Relaxed structures from a DFT study of the C49 ZrSi2(001) / 7 atomic planes of N-terminated rock-salt TiN(111) / C49 ZrSi2(001) junction

They can include metastable forms and reference structures, such as a clean host or a free molecule. Learned potentials proposed many of the starting structures, and made any amorphous part.

The stack (60 N, 110 Si, 45 Ti and 55 Zr atoms), relaxed in r2SCAN under constraints:
270
Lattice="7.7447 0 0 3.3104 14.4426 0 0 0 46" pbc="T T F"
Si 5.626 0.525 6.5
Si 1.218 1.613 6.5
Zr 3.942 2.841 6.5
Si 6.454 4.136 6.5
Si 2.046 5.224 6.5
Zr 4.77 6.452 6.5
Si 7.282 7.746 6.5
Si 2.874 8.835 6.5
Zr 5.598 10.063 6.5
Si 8.109 11.357 6.5
Si 3.701 12.445 6.5
Zr 6.425 13.673 6.5
Zr 7.735 0.005 8.324
Si 2.714 1.233 8.324
Si 6.051 2.321 8.324
Zr 8.563 3.615 8.324
Si 3.542 4.843 8.324
Si 6.879 5.931 8.324
Zr 9.39 7.226 8.324
Si 4.37 8.454 8.324
Si 7.706 9.542 8.324
Zr 10.218 10.837 8.324
Si 5.197 12.065 8.324
Si 8.534 13.153 8.324
Si 5.626 0.525 10.149
Si 1.218 1.613 10.149
Zr 3.942 2.841 10.149
Si 6.454 4.136 10.149
Si 2.046 5.224 10.149
Zr 4.77 6.452 10.149
Si 7.282 7.746 10.149
Si 2.874 8.835 10.149
Zr 5.598 10.063 10.149
Si 8.109 11.357 10.149
Si 3.701 12.445 10.149
Zr 6.425 13.673 10.149
Si 2.736 1.235 11.978
Si 6.038 2.317 11.976
Zr 8.565 3.602 11.981
Si 3.531 4.845 11.98
Si 6.862 5.923 11.97
Zr 9.378 7.226 11.972
Si 4.361 8.451 11.979
Si 7.689 9.552 11.979
Zr 10.224 10.842 11.981
Si 5.223 12.056 11.974
Si 8.521 13.166 11.981
Zr 3.324 14.44 12
Si 5.617 0.573 13.832
Si 1.329 1.613 13.827
Si 6.442 4.142 13.816
Si 2.011 5.259 13.778
Zr 4.712 6.464 13.811
Si 2.822 8.818 13.771
Si 8.085 11.35 13.819
Si 3.818 12.386 13.821
Zr 6.405 13.688 13.838
Zr 3.908 2.873 13.87
Si 7.262 7.71 13.855
Zr 5.55 10.057 13.863
Zr 2.49 10.827 15.542
Zr 3.406 14.411 15.488
Si 6.104 2.309 15.633
Zr 0.84 3.615 15.553
Si 6.855 5.889 15.571
Zr 9.318 7.231 15.626
Si 7.732 9.577 15.609
Si 3.263 4.98 15.699
Si 4.082 8.464 15.663
Si 8.608 13.156 15.677
Si 5.139 12.134 15.844
Si 2.625 1.221 15.864
Si 4.96 0.565 17.198
Si 7.52 11.655 17.225
Zr 5.514 9.761 17.411
Zr 4.099 3.208 17.469
Zr 4.717 6.501 17.527
Si 7.546 7.474 17.973
Si 3.994 14.153 18.049
Si 1.182 2.651 18.053
Si 3.115 11.296 18.098
N 3.606 5.174 18.846
N 6.437 6.273 18.822
N 9.046 7.157 18.844
N 5.013 0.336 18.927
N 7.953 1.312 18.864
N 2.755 2.315 18.94
N 4.264 8.1 18.907
N 7.014 8.956 18.881
N 7.67 11.924 18.943
N 10.607 12.909 18.886
N 5.624 3.205 19.01
N 8.471 4.067 19.018
N 9.88 10.153 19.043
N 4.723 10.985 18.978
N 5.413 13.848 19.038
Ti 2.984 6.834 19.92
Ti 5.248 4.879 20.034
Ti 7.998 5.708 20.023
Ti 8.72 8.861 20.039
Ti 7.11 13.531 19.987
Ti 4.488 1.971 20.146
Ti 7.214 2.899 20.11
Ti 2.494 4.031 20.066
Ti 3.73 9.575 20.134
Ti 6.507 10.637 20.132
Ti 6.603 0.044 20.154
Ti 5.865 7.771 20.215
Ti 9.273 11.66 20.226
Ti 1.767 1.032 20.252
Ti 4.407 12.528 20.266
N 4.047 3.601 21.338
N 6.863 4.543 21.328
N 1.905 5.541 21.305
N 4.716 6.464 21.314
N 7.53 7.449 21.343
N 2.546 8.391 21.336
N 3.374 0.69 21.379
N 6.159 1.637 21.372
N 1.224 2.622 21.401
N 5.378 9.373 21.382
N 8.155 10.339 21.376
N 3.202 11.294 21.428
N 6.035 12.256 21.394
N 8.786 13.246 21.379
N 3.856 14.182 21.405
Ti 5.7 3.296 22.546
Ti 3.582 5.228 22.51
Ti 4.998 0.394 22.594
Ti 2.882 2.327 22.626
Ti 8.503 4.227 22.588
Ti 6.412 6.155 22.623
Ti 9.15 7.119 22.553
Ti 4.225 8.075 22.561
Ti 9.809 10.028 22.617
Ti 4.863 10.943 22.635
Ti 7.659 11.951 22.584
Ti 5.534 13.879 22.627
Ti 7.806 1.344 22.652
Ti 7.007 9.048 22.651
Ti 10.466 12.935 22.665
N 1.729 1.036 23.843
N 4.53 2.009 23.84
N 7.334 2.965 23.822
N 2.43 3.94 23.789
N 5.258 4.874 23.791
N 8.052 5.85 23.83
N 3.091 6.799 23.79
N 5.917 7.782 23.836
N 6.629 0.091 23.867
N 8.655 8.711 23.852
N 3.72 9.674 23.857
N 6.501 10.657 23.887
N 9.276 11.624 23.858
N 4.362 12.578 23.857
N 7.147 13.562 23.887
Ti 1.236 2.625 25.048
Ti 4.085 3.621 25.003
Ti 1.946 5.499 24.996
Ti 4.837 6.506 24.954
Ti 3.335 0.786 25.15
Ti 6.156 1.685 25.095
Ti 6.963 4.541 25.067
Ti 7.563 7.407 25.141
Ti 2.566 8.416 25.055
Ti 8.105 10.323 25.138
Ti 3.157 11.287 25.134
Ti 5.976 12.254 25.111
Ti 8.754 13.255 25.115
Ti 3.827 14.226 25.127
Ti 5.343 9.291 25.164
N 9.822 10.026 26.101
N 10.465 12.91 26.089
N 7.82 1.368 26.171
N 2.924 2.466 26.173
N 3.7 5.308 26.187
N 4.177 7.95 26.215
N 4.819 10.949 26.222
N 5.51 13.943 26.222
N 5.008 0.437 26.321
N 5.731 3.411 26.334
N 7.59 11.97 26.285
N 6.352 6.027 26.35
N 9.366 7.123 26.423
N 7.045 9.023 26.374
N 8.663 4.176 26.479
Si 5.194 4.884 27.215
Si 3.235 6.813 27.22
Si 2.27 3.431 27.519
Zr 7.32 2.536 27.816
Zr 8.122 5.978 27.863
Zr 9.015 9.427 27.931
Si 4.562 10.781 27.903
Si 5.432 14.172 27.904
Si 4.891 0.974 28.02
Si 6.534 8.43 28.01
Si 7.509 11.9 28.049
Zr 9.948 13.28 28.035
Si 0.225 0.416 29.606
Si 0.958 3.994 29.644
Zr 3.646 5.181 29.559
Si 1.899 7.504 29.605
Si 2.642 11.153 29.585
Zr 2.772 1.613 29.712
Si 5.279 2.857 29.729
Si 6.121 6.55 29.722
Zr 4.453 8.845 29.731
Si 7.004 10.117 29.742
Zr 5.319 12.42 29.832
Si 7.821 13.709 29.756
Si 1.563 0.032 31.53
Si 4.936 1.107 31.509
Zr 7.456 2.39 31.512
Si 2.381 3.644 31.481
Si 5.736 4.705 31.478
Zr 8.278 5.983 31.51
Si 3.233 7.172 31.49
Si 6.575 8.281 31.502
Zr 9.126 9.569 31.523
Si 4.012 10.817 31.527
Zr 9.961 13.206 31.519
Si 7.444 11.896 31.567
Zr 2.801 1.623 33.326
Si 5.323 2.908 33.348
Si 8.651 3.993 33.347
Zr 3.624 5.215 33.318
Si 1.746 7.584 33.345
Zr 4.452 8.816 33.318
Zr 5.278 12.443 33.345
Si 7.825 0.39 33.353
Si 6.146 6.508 33.351
Si 6.982 10.118 33.363
Si 10.295 11.204 33.356
Si 7.811 13.731 33.36
Si 4.91 1.085 35.176
Zr 7.421 2.38 35.176
Si 2.4 3.608 35.176
Si 5.737 4.696 35.176
Zr 8.249 5.99 35.176
Si 3.228 7.218 35.176
Si 6.565 8.307 35.176
Zr 9.076 9.601 35.176
Si 4.056 10.829 35.176
Si 7.392 11.917 35.176
Zr 9.904 13.212 35.176
Si 4.883 14.44 35.176
Si 7.822 0.378 37
Zr 2.801 1.606 37
Si 5.312 2.9 37
Si 8.649 3.989 37
Zr 3.628 5.217 37
Si 6.14 6.511 37
Si 9.477 7.599 37
Zr 4.456 8.827 37
Si 6.968 10.122 37
Si 10.304 11.21 37
Zr 5.284 12.438 37
Si 7.795 13.732 37
Si 4.91 1.085 38.825
Zr 7.421 2.38 38.825
Si 2.4 3.608 38.825
Si 5.737 4.696 38.825
Zr 8.249 5.99 38.825
Si 3.228 7.218 38.825
Si 6.565 8.307 38.825
Zr 9.076 9.601 38.825
Si 4.056 10.829 38.825
Si 7.392 11.917 38.825
Zr 9.904 13.212 38.825
Si 4.883 14.44 38.825

The stack (60 N, 108 Si, 45 Ti and 54 Zr atoms), relaxed in r2SCAN under constraints:
267
Lattice="7.7447 0 0 3.3104 14.4426 0 0 0 46" pbc="T T F"
Si 5.713 0.526 6.5
Si 1.305 1.614 6.5
Zr 4.029 2.842 6.5
Si 6.541 4.136 6.5
Si 2.133 5.225 6.5
Zr 4.857 6.453 6.5
Si 7.368 7.747 6.5
Si 2.961 8.835 6.5
Zr 5.685 10.063 6.5
Si 8.196 11.358 6.5
Si 3.788 12.446 6.5
Zr 6.512 13.674 6.5
Zr 0.077 0.005 8.324
Si 2.801 1.233 8.324
Si 6.138 2.321 8.324
Zr 0.905 3.616 8.324
Si 3.629 4.844 8.324
Si 6.966 5.932 8.324
Zr 1.733 7.227 8.324
Si 4.457 8.455 8.324
Si 7.793 9.543 8.324
Zr 2.56 10.837 8.324
Si 5.284 12.065 8.324
Si 8.621 13.153 8.324
Si 5.713 0.526 10.149
Si 1.305 1.614 10.149
Zr 4.029 2.842 10.149
Si 6.541 4.136 10.149
Si 2.133 5.225 10.149
Zr 4.857 6.453 10.149
Si 7.368 7.747 10.149
Si 2.961 8.835 10.149
Zr 5.685 10.063 10.149
Si 8.196 11.358 10.149
Si 3.788 12.446 10.149
Zr 6.512 13.674 10.149
Zr 0.083 0.01 11.98
Si 2.827 1.226 11.973
Si 6.126 2.336 11.981
Zr 0.928 3.61 12.001
Si 3.65 4.847 11.979
Si 6.951 5.929 11.977
Zr 1.734 7.213 11.981
Si 4.445 8.455 11.981
Si 7.776 9.534 11.971
Zr 2.549 10.836 11.971
Si 5.276 12.062 11.978
Si 8.604 13.163 11.978
Si 5.691 0.521 13.815
Si 1.421 1.557 13.82
Zr 4.009 2.858 13.837
Si 6.532 4.185 13.837
Si 2.245 5.223 13.828
Si 7.356 7.751 13.818
Si 2.924 8.868 13.779
Zr 5.625 10.074 13.813
Si 3.735 12.43 13.768
Zr 4.822 6.483 13.872
Si 8.178 11.323 13.853
Zr 6.465 13.67 13.861
Zr 1.011 3.58 15.492
Zr 3.403 14.439 15.541
Si 7.018 5.92 15.642
Zr 1.752 7.222 15.557
Si 7.771 9.506 15.57
Zr 2.489 10.841 15.626
Si 8.646 13.188 15.604
Si 6.214 2.326 15.677
Si 4.177 8.584 15.7
Si 4.992 12.078 15.662
Si 2.742 1.31 15.839
Si 3.541 4.83 15.866
Si 5.118 0.834 17.219
Si 5.887 4.176 17.208
Zr 6.427 13.389 17.391
Zr 5.012 6.817 17.487
Zr 5.62 10.11 17.518
Si 8.444 11.088 17.95
Si 0.727 0.488 18.088
Si 1.605 3.34 18.057
Si 2.089 6.265 18.063
N 4.515 8.777 18.844
N 7.339 9.883 18.802
N 9.949 10.77 18.809
N 5.277 1.115 18.934
N 8.218 2.094 18.889
N 5.934 3.962 18.941
N 8.871 4.927 18.882
N 5.161 11.712 18.89
N 7.917 12.571 18.859
N 2.326 0.166 18.968
N 3.025 3.032 19.047
N 3.672 5.932 18.953
N 6.537 6.824 19.019
N 9.382 7.679 19.032
N 10.791 13.782 19.018
Ti 3.87 10.436 19.904
Ti 4.72 2.714 19.983
Ti 6.169 8.503 20.04
Ti 8.897 9.338 20.006
Ti 9.628 12.49 20
Ti 8.126 6.513 20.134
Ti 3.395 7.646 20.069
Ti 4.643 13.191 20.101
Ti 7.423 14.253 20.109
Ti 6.88 0.844 20.212
Ti 7.539 3.665 20.17
Ti 5.417 5.582 20.163
Ti 6.762 11.382 20.193
Ti 2.016 1.717 20.274
Ti 2.697 4.665 20.28
N 7.757 8.158 21.332
N 2.81 9.157 21.295
N 5.608 10.082 21.294
N 8.424 11.058 21.313
N 3.447 12.018 21.298
N 9.068 13.958 21.348
N 0.823 0.478 21.405
N 3.653 1.442 21.388
N 6.401 2.424 21.379
N 1.478 3.357 21.426
N 4.293 4.299 21.406
N 7.081 5.262 21.392
N 2.135 6.23 21.42
N 4.946 7.21 21.358
N 6.289 12.997 21.356
Ti 9.41 7.843 22.531
Ti 4.497 8.862 22.514
Ti 10.059 10.747 22.512
Ti 5.125 11.684 22.513
Ti 2.475 0.115 22.618
Ti 5.272 1.122 22.589
Ti 5.917 4.014 22.574
Ti 6.601 6.894 22.598
Ti 7.286 9.774 22.623
Ti 7.931 12.667 22.607
Ti 10.727 13.673 22.578
Ti 8.078 2.105 22.683
Ti 3.144 3.042 22.685
Ti 8.705 4.927 22.683
Ti 3.793 5.946 22.666
N 6.914 0.792 23.84
N 8.257 6.579 23.838
N 3.323 7.559 23.776
N 6.122 8.527 23.804
N 8.91 9.489 23.79
N 3.98 10.431 23.77
N 6.801 11.365 23.818
N 9.55 12.347 23.808
N 4.635 13.31 23.792
N 7.445 14.273 23.848
N 2.011 1.77 23.899
N 4.779 2.731 23.884
N 7.594 3.706 23.902
N 2.648 4.632 23.901
N 5.445 5.631 23.864
Ti 2.76 9.124 24.916
Ti 3.442 12.072 24.922
Ti 6.44 2.407 25.003
Ti 7.786 8.207 25.033
Ti 5.664 10.123 25.026
Ti 6.323 12.945 24.984
Ti 0.815 0.598 25.095
Ti 2.063 6.143 25.127
Ti 5.077 7.276 25.063
Ti 9.09 13.979 25.088
Ti 3.574 1.298 25.196
Ti 4.305 4.45 25.19
Ti 7.034 5.286 25.157
Ti 8.483 11.074 25.213
Ti 1.588 3.353 25.293
N 10.177 10.757 26.149
N 2.412 0.007 26.178
N 3.82 6.109 26.164
N 6.666 6.965 26.177
N 9.531 7.857 26.243
N 3.132 13.622 26.228
N 5.285 1.217 26.337
N 8.042 2.077 26.306
N 4.332 8.862 26.315
N 7.269 9.827 26.255
N 4.984 11.695 26.307
N 7.926 12.674 26.262
N 3.254 3.019 26.388
N 5.864 3.906 26.394
N 8.687 5.011 26.352
Si 3.369 7.523 27.134
Si 3.853 10.448 27.139
Si 4.731 13.3 27.109
Si 4.759 2.7 27.246
Zr 7.582 3.679 27.679
Zr 8.191 6.972 27.709
Zr 6.775 0.4 27.805
Si 7.316 9.613 27.989
Si 8.085 12.954 27.978
Si 9.661 8.959 29.331
Si 10.46 12.479 29.357
Si 0.466 1.71 29.534
Si 1.281 5.204 29.496
Si 6.989 11.463 29.519
Si 4.557 0.601 29.592
Zr 2.969 2.947 29.571
Si 5.431 4.283 29.627
Zr 3.706 6.567 29.64
Si 6.185 7.869 29.555
Zr 4.447 10.208 29.704
Zr 5.365 13.792 29.655
Zr 6.738 0.118 31.336
Si 5.025 2.466 31.344
Zr 8.38 7.305 31.324
Si 1.723 1.359 31.428
Zr 7.578 3.714 31.384
Si 2.533 4.921 31.417
Si 5.846 6.038 31.379
Si 3.213 8.566 31.368
Si 6.671 9.604 31.36
Zr 9.194 10.93 31.36
Si 4.037 12.232 31.377
Si 7.512 13.268 31.381
Si 4.599 0.625 33.219
Si 7.927 1.726 33.219
Zr 2.909 2.952 33.226
Si 5.426 4.254 33.226
Si 8.757 5.333 33.216
Zr 3.723 6.575 33.215
Si 6.251 7.86 33.22
Si 9.552 8.942 33.218
Zr 4.53 10.179 33.196
Si 7.077 11.453 33.216
Si 10.375 12.563 33.224
Zr 5.375 13.778 33.217
Zr 6.691 0.115 35.048
Si 1.67 1.343 35.048
Si 5.007 2.431 35.048
Zr 7.518 3.725 35.048
Si 2.497 4.953 35.048
Si 5.834 6.041 35.048
Zr 8.346 7.336 35.048
Si 3.325 8.564 35.048
Si 6.662 9.652 35.048
Zr 9.173 10.947 35.048
Si 4.153 12.175 35.048
Si 7.489 13.263 35.048
Si 4.582 0.635 36.873
Si 7.918 1.723 36.873
Zr 2.898 2.951 36.873
Si 5.409 4.246 36.873
Si 8.746 5.334 36.873
Zr 3.725 6.562 36.873
Si 6.237 7.856 36.873
Si 9.574 8.945 36.873
Zr 4.553 10.173 36.873
Si 7.065 11.467 36.873
Si 10.401 12.555 36.873
Zr 5.381 13.783 36.873
Zr 6.691 0.115 38.697
Si 1.67 1.343 38.697
Si 5.007 2.431 38.697
Zr 7.518 3.725 38.697
Si 2.497 4.953 38.697
Si 5.834 6.041 38.697
Zr 8.346 7.336 38.697
Si 3.325 8.564 38.697
Si 6.662 9.652 38.697
Zr 9.173 10.947 38.697
Si 4.153 12.175 38.697
Si 7.489 13.263 38.697

One of the parted halves (60 N, 56 Si, 45 Ti and 28 Zr atoms), relaxed in r2SCAN with the first 36 atoms held:
189
Lattice="7.7447 0 0 3.3104 14.4426 0 0 0 46" pbc="T T F"
Si 5.685 0.471 6.5
Si 1.277 1.559 6.5
Zr 4.001 2.787 6.5
Si 6.513 4.081 6.5
Si 2.105 5.17 6.5
Zr 4.829 6.398 6.5
Si 7.34 7.692 6.5
Si 2.932 8.78 6.5
Zr 5.656 10.008 6.5
Si 8.168 11.303 6.5
Si 3.76 12.391 6.5
Zr 6.484 13.619 6.5
Si 2.773 1.178 8.324
Si 6.11 2.266 8.324
Zr 0.877 3.561 8.324
Si 3.601 4.789 8.324
Si 6.938 5.877 8.324
Zr 1.704 7.172 8.324
Si 4.428 8.4 8.324
Si 7.765 9.488 8.324
Zr 2.532 10.782 8.324
Si 5.256 12.01 8.324
Si 8.593 13.098 8.324
Zr 3.36 14.393 8.324
Si 5.685 0.471 10.149
Si 1.277 1.559 10.149
Zr 4.001 2.787 10.149
Si 6.513 4.081 10.149
Si 2.105 5.17 10.149
Zr 4.829 6.398 10.149
Si 7.34 7.692 10.149
Si 2.932 8.78 10.149
Zr 5.656 10.008 10.149
Si 8.168 11.303 10.149
Si 3.76 12.391 10.149
Zr 6.484 13.619 10.149
Si 2.774 1.172 11.972
Si 6.103 2.269 11.973
Zr 0.885 3.557 12
Si 3.61 4.795 11.97
Si 6.928 5.877 11.977
Zr 1.706 7.171 11.998
Si 4.417 8.411 11.973
Si 7.756 9.488 11.982
Zr 2.531 10.788 11.998
Si 5.253 11.999 11.977
Si 8.577 13.098 11.977
Zr 3.364 14.382 11.992
Si 5.666 0.449 13.807
Si 1.304 1.524 13.807
Zr 3.965 2.797 13.817
Si 6.489 4.095 13.779
Si 2.153 5.169 13.811
Zr 4.779 6.433 13.824
Si 7.332 7.711 13.819
Si 2.91 8.814 13.798
Zr 5.616 10.012 13.822
Si 8.15 11.301 13.827
Si 3.771 12.363 13.823
Zr 6.433 13.612 13.816
Zr 0.912 3.541 15.535
Si 6.146 2.271 15.581
Si 6.922 5.868 15.609
Zr 1.717 7.162 15.603
Si 7.769 9.437 15.625
Si 8.602 13.147 15.582
Zr 3.391 14.356 15.602
Si 2.633 1.151 15.717
Si 3.5 4.853 15.718
Si 4.18 8.528 15.701
Zr 10.209 10.843 15.655
Si 5.107 11.98 15.715
Si 6.443 4.077 17.249
Si 5.634 0.564 17.266
Zr 4.049 2.742 17.257
Si 7.328 7.544 17.332
Zr 4.858 6.604 17.359
Zr 6.51 13.428 17.425
Zr 5.656 9.92 17.503
Si 3.502 12.108 17.99
Si 0.784 0.487 18.112
Si 1.43 3.413 18.147
Si 8.53 11.112 18.053
Si 2.103 6.36 18.167
N 6.702 6.907 18.936
N 7.435 9.931 18.921
N 10.105 10.928 18.949
N 5.043 11.747 18.865
N 2.374 0.175 19.034
N 5.329 1.125 18.955
N 0.496 2.062 18.98
N 6.021 3.987 18.985
N 1.173 4.986 18.987
N 4.551 8.805 18.996
N 7.955 12.591 18.957
N 3.127 13.628 19.021
N 3.014 3.068 19.099
N 3.704 5.941 19.062
N 9.477 7.752 19.177
Ti 4.848 2.73 20.195
Ti 5.523 5.638 20.169
Ti 3.488 7.652 20.189
Ti 6.216 8.529 20.193
Ti 8.966 9.387 20.2
Ti 4.022 10.421 20.207
Ti 6.764 11.413 20.238
Ti 7.467 14.297 20.201
Ti 6.921 0.825 20.276
Ti 2.089 1.731 20.332
Ti 7.573 3.691 20.304
Ti 8.249 6.561 20.295
Ti 9.573 12.446 20.29
Ti 4.705 13.29 20.345
Ti 2.753 4.667 20.354
N 5.03 7.234 21.445
N 2.866 9.164 21.449
N 5.67 10.12 21.443
N 8.477 11.09 21.443
N 0.866 0.485 21.506
N 3.7 1.449 21.49
N 6.484 2.416 21.477
N 1.543 3.375 21.513
N 4.375 4.345 21.477
N 7.148 5.283 21.485
N 2.208 6.255 21.522
N 7.838 8.197 21.46
N 3.503 12.039 21.484
N 6.348 13.011 21.489
N 9.129 13.994 21.488
Ti 2.538 0.148 22.745
Ti 5.336 1.138 22.693
Ti 5.987 4.031 22.698
Ti 6.664 6.92 22.676
Ti 9.474 7.864 22.726
Ti 4.557 8.85 22.68
Ti 7.322 9.807 22.697
Ti 10.137 10.77 22.731
Ti 5.191 11.717 22.709
Ti 7.96 12.701 22.712
Ti 8.135 2.09 22.757
Ti 3.204 3.037 22.766
Ti 8.781 4.972 22.788
Ti 3.868 5.947 22.751
Ti 10.784 13.65 22.763
N 8.976 9.488 23.847
N 6.988 0.815 23.888
N 2.045 1.783 23.893
N 4.845 2.747 23.883
N 7.654 3.703 23.89
N 2.715 4.673 23.875
N 5.515 5.641 23.865
N 8.323 6.597 23.869
N 3.38 7.561 23.855
N 6.181 8.528 23.85
N 4.022 10.441 23.851
N 6.836 11.403 23.859
N 9.632 12.364 23.87
N 4.686 13.33 23.88
N 7.494 14.295 23.883
Ti 0.847 0.449 25.435
Ti 3.652 1.413 25.421
Ti 6.451 2.377 25.416
Ti 1.508 3.336 25.448
Ti 4.315 4.302 25.422
Ti 7.115 5.27 25.413
Ti 2.176 6.232 25.426
Ti 4.98 7.195 25.389
Ti 7.781 8.158 25.391
Ti 2.843 9.12 25.393
Ti 5.646 10.079 25.387
Ti 8.445 11.043 25.398
Ti 3.5 12.005 25.415
Ti 6.303 12.968 25.411
Ti 9.1 13.931 25.413
N 2.521 0.149 26.217
N 5.322 1.116 26.213
N 8.116 2.076 26.229
N 3.184 3.044 26.223
N 5.985 4.009 26.211
N 8.784 4.975 26.22
N 3.85 5.941 26.204
N 6.648 6.903 26.193
N 9.45 7.867 26.195
N 4.51 8.823 26.186
N 7.31 9.782 26.191
N 10.109 10.74 26.199
N 5.17 11.701 26.197
N 7.97 12.666 26.205
N 10.767 13.626 26.218

One of the parted halves (56 Si and 28 Zr atoms), relaxed in r2SCAN with the first 36 atoms held:
84
Lattice="7.7447 0 0 3.3104 14.4426 0 0 0 46" pbc="T T F"
Si 1.712 0.993 35.268
Si 5.049 2.081 35.268
Zr 7.561 3.375 35.268
Si 2.54 4.604 35.268
Si 5.877 5.692 35.268
Zr 8.388 6.986 35.268
Si 3.368 8.214 35.268
Si 6.704 9.302 35.268
Zr 9.216 10.597 35.268
Si 4.195 11.825 35.268
Si 7.532 12.913 35.268
Zr 10.043 14.207 35.268
Si 4.624 0.285 37.093
Si 7.961 1.374 37.093
Zr 2.94 2.602 37.093
Si 5.452 3.896 37.093
Si 8.789 4.984 37.093
Zr 3.768 6.212 37.093
Si 6.28 7.507 37.093
Si 9.616 8.595 37.093
Zr 4.596 9.823 37.093
Si 7.107 11.117 37.093
Si 10.444 12.205 37.093
Zr 5.423 13.434 37.093
Si 1.712 0.993 38.917
Si 5.049 2.081 38.917
Zr 7.561 3.375 38.917
Si 2.54 4.604 38.917
Si 5.877 5.692 38.917
Zr 8.388 6.986 38.917
Si 3.368 8.214 38.917
Si 6.704 9.302 38.917
Zr 9.216 10.597 38.917
Si 4.195 11.825 38.917
Si 7.532 12.913 38.917
Zr 10.043 14.207 38.917
Si 1.44 1.077 27.816
Si 2.268 4.688 27.816
Si 3.095 8.299 27.816
Si 3.923 11.909 27.816
Zr 7.594 3.364 28.043
Zr 8.422 6.975 28.043
Zr 9.249 10.587 28.043
Zr 10.077 14.196 28.043
Si 5.117 2.056 28.074
Si 5.945 5.666 28.074
Si 6.773 9.278 28.075
Si 7.6 12.887 28.075
Si 4.62 0.278 29.715
Zr 2.891 2.616 29.69
Si 5.448 3.888 29.715
Zr 3.718 6.226 29.69
Si 6.275 7.499 29.715
Zr 4.546 9.838 29.691
Si 7.103 11.11 29.716
Zr 5.373 13.448 29.691
Si 7.958 1.372 29.794
Si 8.785 4.982 29.794
Si 9.613 8.593 29.794
Si 10.441 12.203 29.794
Si 1.721 0.994 31.577
Si 5.036 2.081 31.605
Zr 7.569 3.371 31.621
Si 2.548 4.605 31.576
Si 5.864 5.691 31.605
Zr 8.396 6.982 31.621
Si 3.376 8.216 31.577
Si 6.691 9.302 31.606
Zr 9.224 10.593 31.622
Si 4.204 11.826 31.577
Si 7.519 12.913 31.606
Zr 10.052 14.203 31.621
Si 4.621 0.285 33.428
Si 7.982 1.365 33.433
Zr 2.928 2.606 33.416
Si 5.449 3.896 33.428
Si 8.81 4.976 33.433
Zr 3.756 6.217 33.416
Si 6.276 7.506 33.428
Si 9.637 8.587 33.433
Zr 4.583 9.828 33.416
Si 7.104 11.117 33.428
Si 10.465 12.197 33.434
Zr 5.411 13.438 33.416
